Trigonal Mg2LuAs2 from first principles

Mg2LuAs2 was modelled from Mg2LaAs2 (P-3m1; itself a constructed crystal) by replacing La by Lu.

Method
VASP relaxed the cell in PBEsol, with PBE PAW potentials (Mg, As, Lu), a 500 eV cutoff, Gaussian smearing of 0.1 eV. A copy was also relaxed with the machine-learned potential PET-OMAD-S and r2SCAN (VASP).

Computing times, on virtual CPUs of a shared Intel Xeon server
Method | k-points | One run
PBEsol (VASP) | 10×10×5 | 56 s on 1 CPU
r2SCAN (VASP) | 10×10×5 | 2.8 min on 1 CPU
HSE06 (VASP) | 10×10×6 | 17 min on 16 CPUs
PET-OMAD-S | n/a | under 1 s on 1 CPU
One run is the wall time to compute the 5-atom cell from scratch, at fixed geometry with those k-points, plus any analysis of its bands, orbitals and charges, which differs between methods. HSE06 (VASP) takes its exact exchange from every second k-point along each axis.

The thermal expansion is from quasi-harmonic theory to first order, for the perfect crystal. Against 74 measured crystals, r2SCAN's mean coefficient was typically 10% off, and one time in ten 30% or more. PBEsol's was no worse, at 9% and 21%. The phonons were computed in supercells, with k-meshes of their own and a smearing of 0.3 eV. The heat capacity is that of harmonic phonons and any free electrons at the static lattice, with the work of expansion. Against 65 measured crystals, the heat capacity in r2SCAN or PBEsol was typically 1.5% off, and one time in ten 5% or more.

Structure
The crystal is trigonal, P-3m1 (No. 164), with a = 4.290 Å, c = 6.656 Å. Its sites are Mg 2d (1/3, 2/3, 0.356); As 2d (2/3, 1/3, 0.235); Lu 1a (0, 0, 0).

Properties
Method | Formation energy (eV/atom) | Volume per atom (Å³) | Mean linear thermal expansion coefficient at 300 K (10⁻⁶/K) | Heat capacity at constant pressure at 300 K (J/(K·mol of atoms))
PBEsol | −0.789 | 21.22 | 13.3 | 23.9
PET-OMAD-S | n/a | 21.55 | n/a | n/a
r2SCAN | −0.946 | 21.48 | 13.0 | 23.9

It has no band gap in PBEsol, and the states at the Fermi level are mainly Lu d. It has none in HSE06 either.

Stability
At 0 K, PBEsol finds no imaginary vibration at the zone centre, though PET-OMAD-S finds a vibration that is very soft or unstable.